Relaxed structures from a DFT study of these cases:
- an O vacancy with added 2 H near the interface of amorphous HfO2 on amorphous InGa3Zn2O8
- an O vacancy near the interface of amorphous HfO2 on amorphous InGa3Zn2O8

They can include metastable forms and reference structures, such as a clean host or a free molecule. Learned potentials proposed many of the starting structures, and made any amorphous part.

A periodic cell (Ga30H2Hf40In10O159Zn20, charge +2), relaxed in r2SCAN:
261
Lattice="11 0 0 0 11 0 0 0 25.96" pbc="T T T"
O 6.305 8.387 0.004
Ga 0.875 4.845 0.209
O 0.625 1.322 0.374
Ga 1.82 9.357 0.555
O 4.52 5.738 0.721
O 4.28 10.983 0.654
O 0.567 8.03 0.809
O 10.281 5.832 0.95
O 3.459 8.458 0.908
Zn 4.765 1.882 0.998
In 9.73 2.439 1.098
O 7.7 9.953 1.335
Zn 7.282 0.847 1.738
O 1.839 5.502 1.695
O 7.18 5.871 1.721
Zn 7.085 7.97 1.798
In 9.788 9.814 1.844
O 1.031 10.358 1.939
Ga 1.396 1.29 2.13
O 6.219 2.617 2.142
Zn 5.718 4.572 2.088
Ga 4.501 9.772 2.095
O 3.152 2.019 2.179
Ga 0.51 6.773 2.28
O 9.048 7.779 2.343
O 0.586 3.03 2.38
O 9.332 0.862 2.476
Ga 8.897 5.608 2.54
In 3.467 6.766 2.462
O 8.891 3.723 2.556
Zn 2.636 3.832 2.707
O 5.229 8.075 2.858
O 5.768 0.053 2.989
O 1.708 7.858 3.167
O 4.245 4.898 3.376
O 3.341 10.162 3.479
Zn 7.551 2.865 3.629
O 10.59 5.792 3.566
Zn 4.047 1.005 3.706
Ga 1.502 9.666 3.737
Ga 0.167 4.065 3.886
O 10.299 9.643 4.004
O 1.166 0.756 4.067
O 8.174 6.046 4.302
In 10.076 0.796 4.508
In 9.056 7.947 4.501
Ga 6.739 10.644 4.479
O 1.9 4.257 4.575
Ga 5.447 7.874 4.71
O 7.095 8.879 4.699
O 8.012 0.97 4.943
O 3.469 6.894 4.873
O 10.234 2.96 5.028
O 6.619 3.541 5.121
Ga 3.469 5.044 5.16
O 3.682 1.977 5.262
Ga 7.206 5.186 5.557
O 1.613 9.333 5.601
O 5.88 6.427 5.722
O 5.862 0.238 5.99
In 1.896 1.272 6.01
Ga 2.751 8.032 6.104
Zn 5.066 2.888 6.162
O 4.563 8.693 6.347
O 9.713 7.907 6.479
O 10.809 0.337 6.571
Zn 10.996 9.328 6.67
Ga 7.44 1.119 6.766
Ga 10.421 3.398 6.795
O 4.079 4.519 6.842
Ga 4.724 10.383 7.116
O 1.046 2.682 7.312
O 10.491 5.149 7.279
O 7.896 5.197 7.299
O 3.023 0.043 7.397
Zn 5.636 7.237 7.41
O 6.286 2.317 7.597
O 9.07 2.318 7.574
Ga 9.087 6.615 7.627
O 2.029 7.436 7.694
O 8.287 10.768 7.8
Ga 9.91 0.632 8.21
Zn 0.921 5.896 8.178
O 7.371 7.644 8.258
O 5.739 10.39 8.644
In 7.673 3.599 8.678
Ga 4.216 4.665 8.749
O 0.372 9.803 8.667
O 4.531 6.651 8.894
Ga 7.421 9.425 8.856
Ga 2.169 10.351 8.877
Zn 1.736 2.647 9.023
Zn 5.447 1.528 9.196
O 3.74 2.897 9.191
O 10.178 6.88 9.226
Ga 2.831 7.407 9.428
O 2.341 5.475 9.546
O 5.996 4.607 9.631
O 3.422 9.189 9.577
O 1.911 0.783 9.963
O 9.925 1.019 10.048
Ga 10.69 8.658 9.997
O 7.165 2.035 10.102
O 8.914 9.326 10.118
In 6.309 6.644 10.186
O 8.846 4.14 10.461
O 6.399 8.832 10.518
O 1.323 7.801 10.618
Ga 9.529 5.847 10.681
Ga 4.838 9.906 10.653
O 4.812 0.729 10.811
O 1.13 3.163 10.789
Ga 8.323 0.945 11.002
Zn 0.488 0.358 11.144
In 3.272 2.039 11.201
O 8.131 6.842 11.213
Ga 1.813 4.89 11.28
Zn 7.188 3.487 11.537
O 10.945 5.274 11.718
Ga 7.942 8.787 11.677
O 3.394 4.038 11.829
O 10.994 9.545 11.842
O 5.075 6.632 11.892
In 10.311 3.076 12.011
O 7.776 10.695 12.239
O 4.483 9.374 12.38
O 8.369 2.143 12.512
Ga 1.077 8.042 12.501
Ga 4.709 5.018 12.551
O 10.903 1.161 12.822
O 2.031 6.281 12.842
O 2.724 0.963 12.857
O 6.132 3.961 13.009
Zn 5.666 8.059 13.145
O 10.56 7.375 13.424
O 7.57 8.265 13.39
Zn 10.1 10.332 13.393
O 0.811 3.479 13.633
Zn 3.41 10.267 13.57
H 9.465 4.387 13.685
Hf 0.232 5.452 13.859
O 2.089 8.641 14.043
Hf 7.386 0.864 14.056
Hf 1.42 1.559 14.215
O 4.223 5.191 14.401
Zn 8.922 7.469 14.512
Hf 3.126 6.922 14.679
O 8.765 10.683 14.804
O 5.71 1.92 14.879
H 2.8 3.765 14.903
O 4.895 7.867 14.929
O 0.317 10.681 14.956
Hf 5.636 3.925 15.1
O 6.086 10.486 15.154
O 2.931 0.005 15.346
O 8.538 2.203 15.275
O 2.855 2.899 15.344
O 1.627 5.651 15.345
O 10.042 5.86 15.541
O 7.231 5.023 15.575
Hf 9.019 4.115 15.887
O 0.552 1.849 16.051
Hf 1.45 9.452 16.13
Hf 9.849 0.806 16.165
O 7.988 7.828 16.168
Hf 4.719 0.588 16.256
Hf 6.171 8.749 16.319
O 2.613 7.695 16.55
O 10.916 8.091 16.703
O 10.911 4.048 17.01
O 5.358 3.983 17.087
Hf 0.634 6.19 17.064
Hf 1.795 2.982 17.242
O 4.697 9.791 17.374
O 5.441 7.231 17.577
O 10.031 10.367 17.555
O 6.024 1.188 17.671
O 8.385 4.279 17.725
O 3.476 1.811 17.78
Hf 6.764 5.634 17.841
Hf 9.045 8.491 17.812
O 2.076 10.127 17.838
O 9.485 1.837 17.921
O 2.121 4.856 18
O 7.338 9.637 17.96
Hf 3.612 8.102 18.392
O 1.025 1.818 18.716
O 8.168 6.832 18.715
Hf 5.267 2.829 18.817
Hf 10.055 3.641 18.935
O 10.702 5.76 18.864
O 1.625 7.548 18.98
Hf 6.546 0.048 19.344
Hf 2.691 0.486 19.324
Hf 10.155 0.46 19.288
O 6.042 4.775 19.447
O 3.798 6.46 19.637
O 10.086 8.401 19.573
O 6.947 2.125 19.83
O 4.659 0.942 19.946
Hf 1.768 5.661 19.926
O 3.436 9.452 19.975
O 8.818 4.508 20.235
O 0.832 10.736 20.178
O 8.446 10.828 20.157
O 0.708 3.947 20.323
O 4.168 3.433 20.425
O 9.878 2.097 20.509
Hf 9.429 6.468 20.461
Hf 0.878 8.745 20.555
O 6.203 9.802 20.971
O 2.383 1.595 21.129
Hf 4.722 5.332 21.18
O 0.385 6.762 21.274
O 8.069 7.683 21.339
Hf 7.623 3.271 21.356
Hf 0.594 2.333 21.551
O 2.654 5.59 21.738
Hf 4.397 9.052 21.847
Hf 8.148 9.62 21.86
Hf 4.205 2.026 22.036
O 6.617 4.902 21.992
O 5.306 7.19 21.987
O 10.307 9.466 21.952
O 2.313 8.423 22.062
O 9.112 5.662 22.444
O 6.225 2.139 22.514
O 4.225 10.966 22.504
O 4.237 3.985 22.903
O 8.695 2.818 22.995
Hf 7.242 6.665 22.96
O 0.481 3.498 23.142
Hf 1.651 6.761 23.09
O 0.448 0.946 23.222
O 7.241 8.695 23.514
O 8.713 10.755 23.514
Hf 10.711 10.162 23.78
Hf 9.641 4.404 23.927
O 3.175 1.715 24.012
O 0.358 8.203 23.961
O 4.284 8.917 23.995
Hf 7.1 2.193 24.437
O 3.12 6.365 24.395
O 0.331 5.79 24.513
O 5.811 5.969 24.464
Hf 3.931 10.855 24.55
O 6.072 0.295 24.676
Hf 1.272 2.188 24.676
O 8.523 6.507 24.713
Hf 4.149 4.485 24.806
O 1.912 10.287 24.942
O 8.032 3.908 25.123
Hf 7.515 9.969 25.175
O 5.415 2.994 25.406
Hf 10.214 7.356 25.402
Hf 4.649 7.465 25.364
O 10.683 3.494 25.538
O 2.339 3.824 25.482
O 9.629 9.406 25.525
Zn 7.206 5.487 25.827
O 8.2 1.246 25.892

A periodic cell (Ga30H2Hf40In10O159Zn20, charge +2), relaxed in r2SCAN:
261
Lattice="11 0 0 0 11 0 0 0 25.96" pbc="T T T"
O 6.258 8.466 0.013
Ga 0.856 4.857 0.201
O 0.632 1.348 0.393
Ga 1.808 9.383 0.566
O 4.311 0 0.661
O 4.521 5.762 0.731
O 10.28 5.849 0.94
O 0.489 8.115 0.858
O 3.438 8.479 0.921
Zn 4.796 1.898 1.001
In 9.753 2.45 1.107
O 7.729 9.988 1.305
Zn 7.306 0.866 1.729
O 1.839 5.54 1.665
O 7.184 5.876 1.721
Zn 7.095 7.996 1.773
In 9.81 9.822 1.838
O 1.054 10.395 1.95
Ga 1.421 1.315 2.143
O 6.253 2.615 2.143
Zn 5.754 4.571 2.13
Ga 4.523 9.784 2.1
O 3.174 2.044 2.17
Ga 0.522 6.798 2.276
O 9.031 7.796 2.34
O 0.608 3.061 2.375
O 9.346 0.875 2.483
O 8.913 3.743 2.55
Ga 8.9 5.628 2.546
In 3.48 6.779 2.474
Zn 2.641 3.859 2.687
O 5.251 8.086 2.85
O 5.801 0.057 3.003
O 1.726 7.872 3.17
O 4.255 4.905 3.362
O 3.361 10.183 3.477
Zn 7.603 2.858 3.638
O 10.604 5.817 3.556
Zn 4.088 1.024 3.686
Ga 1.523 9.681 3.733
Ga 0.18 4.089 3.889
O 10.327 9.654 4.002
O 1.183 0.777 4.062
O 8.2 6.054 4.312
In 10.104 0.808 4.524
In 9.083 7.954 4.498
Ga 6.779 10.663 4.494
O 1.917 4.29 4.555
Ga 5.494 7.872 4.7
O 7.131 8.892 4.693
O 3.506 6.901 4.863
O 8.051 0.991 4.969
O 10.251 2.979 5.028
O 6.601 3.591 5.049
Ga 3.495 5.048 5.15
O 3.717 1.971 5.251
Ga 7.252 5.18 5.582
O 1.648 9.358 5.602
O 5.928 6.434 5.728
O 5.935 0.228 6.026
In 1.94 1.234 5.992
Zn 5.113 2.881 6.133
Ga 2.792 8.051 6.087
O 4.604 8.703 6.321
O 9.778 7.896 6.461
O 10.864 0.363 6.595
Zn 0.007 9.361 6.659
Ga 7.517 1.103 6.821
Ga 10.489 3.389 6.798
O 4.097 4.51 6.821
Ga 4.782 10.372 7.122
O 1.139 2.695 7.271
O 7.998 5.138 7.3
O 10.601 5.146 7.258
O 3.087 0.044 7.395
Zn 5.718 7.288 7.394
O 6.345 2.344 7.538
O 9.176 2.321 7.625
Ga 9.176 6.575 7.591
O 2.095 7.458 7.692
O 8.408 10.73 7.795
Zn 1.032 5.889 8.156
O 7.46 7.622 8.249
Ga 9.986 0.66 8.294
Ga 4.325 4.675 8.705
O 0.418 9.83 8.664
O 5.798 10.323 8.652
In 7.703 3.539 8.758
Zn 1.989 2.59 8.894
O 4.623 6.696 8.863
Ga 7.525 9.405 8.853
Ga 2.219 10.342 8.859
Zn 5.542 1.514 9.191
O 3.91 2.874 9.176
O 10.278 6.859 9.184
Ga 2.929 7.415 9.409
O 6.059 4.629 9.545
O 2.493 5.484 9.526
O 3.473 9.199 9.586
O 7.389 1.695 9.767
O 1.995 0.779 9.935
Ga 10.781 8.656 9.978
In 6.395 6.622 10.147
O 9.013 9.238 10.1
O 10.06 1.083 10.194
O 8.948 4.079 10.48
O 6.509 8.804 10.525
Ga 9.673 5.816 10.611
O 1.385 7.791 10.607
Ga 4.938 9.888 10.612
O 1.444 3.17 10.685
O 4.943 0.713 10.849
Ga 8.298 0.885 11.048
In 3.385 1.997 11.202
O 8.233 6.72 11.214
Zn 0.792 0.278 11.344
Ga 2.04 4.907 11.27
In 10.561 2.905 11.497
O 0.117 5.182 11.579
Ga 8.046 8.67 11.677
O 5.119 6.608 11.835
O 3.608 3.984 11.856
O 0.076 9.547 11.889
Zn 7.955 3.851 12.313
O 4.561 9.358 12.343
O 8.105 10.516 12.274
O 7.847 1.948 12.54
Ga 1.078 8.002 12.486
Ga 4.898 5.005 12.575
O 2.562 0.764 12.698
O 2.101 6.227 12.813
O 10.885 1.293 12.852
H 9.616 3.876 13.044
Zn 5.655 8.003 13.145
O 6.411 4.278 13.28
O 10.561 7.247 13.313
Zn 9.94 10.46 13.271
O 7.552 8.135 13.368
Zn 3.392 10.111 13.523
O 1.341 3.494 13.566
Hf 0.186 5.381 13.721
H 2.247 3.796 13.754
O 2.041 8.555 14.047
Hf 7.216 0.84 14.122
Hf 1.52 1.365 14.32
O 4.159 5.127 14.392
Zn 8.745 7.196 14.5
Hf 3.076 6.847 14.681
O 8.669 10.686 14.832
O 5.571 1.99 14.867
O 4.831 7.834 14.928
O 9.625 5.459 14.982
O 0.282 10.703 14.974
Hf 5.571 3.967 15.223
O 5.86 10.526 15.15
O 8.324 2.181 15.309
O 1.418 5.714 15.318
O 2.849 10.784 15.291
O 2.913 2.373 15.517
O 0.266 2.144 15.777
O 7.174 4.971 15.868
Hf 9.781 0.809 16.085
Hf 8.968 3.938 16.112
Hf 1.345 9.379 16.134
Hf 4.479 0.775 16.217
O 7.898 7.811 16.171
Hf 6.076 8.815 16.331
O 2.562 7.623 16.583
O 10.818 7.944 16.661
O 10.88 4.22 17.046
Hf 1.738 2.971 17.129
O 5.195 4.029 17.188
Hf 0.798 6.227 17.228
O 4.617 9.791 17.456
O 10.031 10.353 17.471
O 5.886 1.203 17.619
O 5.414 7.251 17.612
O 9.435 1.905 17.818
Hf 8.99 8.475 17.779
O 1.97 10.102 17.812
O 3.39 1.83 17.91
O 8.388 4.305 17.928
Hf 6.74 5.644 17.911
O 7.307 9.67 17.897
O 2.174 4.801 18.016
Hf 3.613 8.098 18.401
O 0.923 1.801 18.555
O 8.164 6.847 18.751
Hf 5.179 2.825 18.859
Hf 10.111 3.677 19.01
O 10.752 5.749 18.972
O 1.624 7.475 18.954
Hf 10.111 0.479 19.187
Hf 6.478 0.051 19.28
Hf 2.653 0.464 19.331
O 6.089 4.713 19.549
O 10.108 8.4 19.531
O 3.807 6.456 19.686
O 6.903 2.103 19.788
O 4.62 0.932 19.967
Hf 1.803 5.609 20.007
O 3.305 9.45 19.989
O 8.415 10.821 20.077
O 0.752 10.777 20.16
O 9.883 2.079 20.448
O 0.781 3.876 20.356
O 8.923 4.526 20.392
O 4.113 3.459 20.473
Hf 9.446 6.518 20.52
Hf 0.881 8.768 20.537
O 6.154 9.802 20.904
O 2.358 1.561 21.106
Hf 4.736 5.35 21.249
Hf 7.533 3.316 21.294
O 0.414 6.781 21.293
O 8.043 7.719 21.34
Hf 0.559 2.237 21.561
O 2.664 5.611 21.807
Hf 8.109 9.659 21.812
Hf 4.37 9.071 21.863
O 10.294 9.441 21.932
O 5.281 7.22 22.011
Hf 4.176 2.038 22.058
O 6.635 4.955 22.05
O 2.29 8.461 22.081
O 6.195 2.169 22.492
O 4.231 10.981 22.517
O 9.135 5.81 22.566
O 8.679 2.832 22.894
O 4.247 4.005 22.94
Hf 7.231 6.741 23.015
O 0.49 3.461 23.119
Hf 1.645 6.804 23.128
O 0.448 0.931 23.238
O 7.144 8.788 23.46
O 8.702 10.775 23.468
Hf 9.685 4.352 23.838
Hf 10.683 10.153 23.762
O 3.174 1.726 24.009
O 0.369 8.228 23.995
O 4.253 8.933 24
Hf 7.096 2.241 24.413
O 3.094 6.39 24.439
O 0.299 5.8 24.502
O 5.788 6.01 24.479
Hf 3.939 10.868 24.569
O 6.081 0.346 24.672
Hf 1.279 2.186 24.691
Hf 4.145 4.518 24.842
O 8.398 6.772 24.816
O 8.034 3.999 25.006
O 1.926 10.326 24.964
Hf 7.513 9.997 25.151
O 5.43 3.029 25.413
Hf 10.189 7.37 25.412
Hf 4.63 7.493 25.389
O 10.669 3.502 25.514
O 2.326 3.833 25.482
O 9.624 9.455 25.493
Zn 7.218 5.522 25.823
O 8.213 1.325 25.867

A periodic cell (Ga30H2Hf40In10O159Zn20, charge +2), relaxed in r2SCAN:
261
Lattice="11 0 0 0 11 0 0 0 25.96" pbc="T T T"
O 6.299 8.417 0
Ga 0.879 4.859 0.198
O 0.642 1.344 0.382
Ga 1.824 9.379 0.557
O 4.531 5.755 0.722
O 4.299 10.997 0.656
O 0.528 8.089 0.837
O 10.293 5.851 0.944
O 3.458 8.472 0.906
Zn 4.785 1.895 0.992
In 9.754 2.445 1.099
O 7.721 9.97 1.318
Zn 7.302 0.858 1.729
O 1.848 5.524 1.68
O 7.192 5.879 1.713
Zn 7.095 7.985 1.783
In 9.807 9.817 1.836
O 1.056 10.385 1.948
Ga 1.419 1.307 2.137
O 6.238 2.628 2.136
Zn 5.73 4.583 2.079
Ga 4.516 9.783 2.094
O 3.173 2.036 2.179
Ga 0.525 6.791 2.275
O 9.045 7.789 2.343
O 0.607 3.046 2.384
O 9.348 0.869 2.477
O 8.914 3.739 2.547
Ga 8.91 5.626 2.53
In 3.483 6.776 2.459
Zn 2.645 3.851 2.698
O 5.243 8.085 2.854
O 5.792 0.062 2.991
O 1.73 7.869 3.163
O 4.258 4.907 3.37
O 3.363 10.174 3.484
Zn 7.572 2.886 3.613
O 10.607 5.81 3.561
Zn 4.073 1.018 3.698
Ga 1.525 9.675 3.736
Ga 0.18 4.081 3.889
O 10.32 9.648 4.002
O 1.187 0.769 4.074
O 8.193 6.051 4.298
In 10.1 0.805 4.51
In 9.071 7.954 4.498
Ga 6.762 10.65 4.481
O 1.916 4.269 4.573
Ga 5.463 7.879 4.706
O 7.111 8.883 4.7
O 3.485 6.898 4.876
O 8.043 0.96 4.961
O 10.246 2.973 5.028
O 6.64 3.546 5.109
Ga 3.49 5.048 5.157
O 3.711 1.973 5.266
Ga 7.226 5.19 5.55
O 1.632 9.337 5.602
O 5.898 6.429 5.715
O 5.898 0.229 6.005
In 1.923 1.27 6.012
Ga 2.768 8.034 6.108
Zn 5.1 2.885 6.153
O 4.582 8.691 6.35
O 9.736 7.909 6.475
O 10.835 0.349 6.584
Zn 0.006 9.342 6.658
Ga 7.482 1.102 6.782
Ga 10.451 3.395 6.796
O 4.11 4.517 6.836
Ga 4.746 10.379 7.117
O 1.087 2.7 7.301
O 10.515 5.149 7.283
O 7.92 5.194 7.29
O 3.046 0.037 7.398
Zn 5.66 7.236 7.404
O 6.322 2.314 7.585
O 9.117 2.31 7.598
Ga 9.116 6.61 7.62
O 2.047 7.443 7.703
O 8.328 10.772 7.842
Zn 0.94 5.901 8.187
O 7.401 7.638 8.247
Ga 9.964 0.626 8.255
O 5.759 10.379 8.65
In 7.705 3.592 8.662
Ga 4.253 4.66 8.741
O 0.376 9.82 8.668
O 4.556 6.641 8.887
Ga 7.452 9.413 8.86
Ga 2.183 10.347 8.874
Zn 1.779 2.648 9.008
Zn 5.462 1.538 9.185
O 3.775 2.894 9.182
O 10.202 6.878 9.229
Ga 2.855 7.402 9.433
O 6.031 4.597 9.629
O 2.357 5.485 9.563
O 3.433 9.186 9.587
O 1.924 0.792 9.938
Ga 10.708 8.674 10.002
O 9.97 1.032 10.113
O 7.194 2.017 10.077
O 8.944 9.32 10.136
In 6.34 6.637 10.175
O 8.878 4.121 10.443
O 6.44 8.815 10.498
O 1.322 7.815 10.623
Ga 4.883 9.904 10.627
Ga 9.559 5.832 10.672
O 4.846 0.73 10.807
O 1.177 3.155 10.786
Ga 8.322 0.907 10.999
Zn 0.604 0.387 11.25
In 3.29 2.012 11.204
O 8.16 6.818 11.215
Ga 1.855 4.875 11.296
Zn 7.179 3.451 11.512
O 10.946 5.204 11.735
Ga 7.963 8.767 11.688
O 3.466 4.016 11.794
In 10.301 3.016 11.898
O 5.087 6.644 11.865
O 0.021 9.581 11.883
O 7.767 10.662 12.231
O 4.569 9.357 12.352
O 8.343 2.11 12.499
Ga 4.755 5.027 12.526
Ga 1.068 8.032 12.497
O 2.663 0.802 12.753
O 2.048 6.243 12.818
O 10.974 1.271 12.901
O 6.209 4.032 13.005
Zn 5.694 8.025 13.164
O 10.569 7.324 13.399
O 7.593 8.231 13.395
Zn 10.111 10.426 13.382
Zn 3.43 10.137 13.538
O 1.378 3.527 13.642
H 9.892 3.946 13.73
H 2.286 3.832 13.802
Hf 0.236 5.451 13.853
Hf 7.329 0.847 14.049
O 2.074 8.586 14.022
Hf 1.611 1.38 14.347
O 4.218 5.185 14.365
Zn 8.874 7.39 14.548
Hf 3.13 6.905 14.681
O 5.663 1.974 14.801
O 8.766 10.694 14.769
O 4.872 7.897 14.931
O 0.349 10.7 15.006
Hf 5.646 3.96 15.088
O 6.001 10.572 15.16
O 8.414 2.183 15.291
O 1.588 5.681 15.348
O 2.929 10.806 15.318
O 9.934 5.794 15.409
O 3.012 2.406 15.528
O 7.265 5.008 15.592
O 0.375 2.081 15.848
Hf 9.03 4.039 15.956
Hf 9.83 0.843 16.114
Hf 4.567 0.818 16.2
O 7.918 7.851 16.184
Hf 1.411 9.399 16.172
Hf 6.108 8.863 16.346
O 2.607 7.679 16.559
O 10.868 8.038 16.686
O 10.919 4.137 17.04
O 5.343 4.008 17.07
Hf 0.675 6.191 17.118
Hf 1.8 2.979 17.152
O 4.657 9.834 17.451
O 10.034 10.381 17.5
O 5.947 1.223 17.628
O 5.426 7.269 17.584
O 8.392 4.308 17.768
Hf 6.768 5.68 17.818
Hf 9.017 8.509 17.793
O 2.022 10.13 17.846
O 3.46 1.868 17.923
O 9.468 1.88 17.866
O 7.332 9.689 17.934
O 2.154 4.848 17.99
Hf 3.619 8.128 18.389
O 0.988 1.798 18.589
O 8.176 6.853 18.717
Hf 5.249 2.868 18.814
O 10.722 5.765 18.907
O 1.619 7.528 18.947
Hf 10.084 3.663 18.954
Hf 10.14 0.475 19.23
Hf 6.506 0.077 19.305
Hf 2.687 0.499 19.341
O 6.044 4.815 19.43
O 10.1 8.427 19.546
O 3.8 6.491 19.66
O 6.938 2.147 19.794
Hf 1.789 5.652 19.937
O 4.662 0.955 19.983
O 3.356 9.468 19.994
O 8.43 10.848 20.117
O 0.796 10.781 20.183
O 0.746 3.92 20.318
O 8.855 4.528 20.274
O 4.181 3.464 20.441
O 9.885 2.102 20.47
Hf 9.442 6.501 20.472
Hf 0.898 8.77 20.527
O 6.183 9.81 20.93
O 2.378 1.615 21.11
Hf 4.737 5.361 21.184
Hf 7.609 3.29 21.329
O 0.405 6.787 21.266
O 8.06 7.709 21.326
Hf 0.577 2.307 21.554
O 2.662 5.601 21.75
Hf 4.39 9.072 21.847
Hf 8.135 9.649 21.824
O 10.302 9.463 21.937
Hf 4.212 2.042 22.028
O 6.636 4.931 21.983
O 5.305 7.214 21.997
O 2.308 8.447 22.07
O 6.231 2.156 22.502
O 9.132 5.726 22.473
O 4.229 10.982 22.506
O 4.255 4.003 22.907
O 8.71 2.832 22.951
Hf 7.245 6.702 22.965
O 0.488 3.496 23.131
Hf 1.656 6.785 23.088
O 0.454 0.949 23.225
O 7.215 8.736 23.486
O 8.707 10.776 23.486
Hf 10.699 10.166 23.759
Hf 9.665 4.402 23.892
O 3.182 1.732 24.007
O 0.373 8.222 23.97
O 4.281 8.935 23.993
Hf 7.11 2.216 24.424
O 3.118 6.381 24.402
O 0.329 5.804 24.505
O 5.81 5.991 24.461
Hf 3.939 10.873 24.553
O 6.082 0.322 24.675
Hf 1.283 2.196 24.677
O 8.494 6.601 24.736
Hf 4.156 4.503 24.803
O 1.928 10.314 24.95
O 8.035 3.951 25.067
Hf 7.52 9.983 25.156
O 5.43 3.014 25.404
Hf 10.215 7.371 25.398
Hf 4.647 7.483 25.361
O 10.685 3.508 25.529
O 2.343 3.837 25.476
O 9.627 9.43 25.499
Zn 7.216 5.511 25.816
O 8.216 1.287 25.884
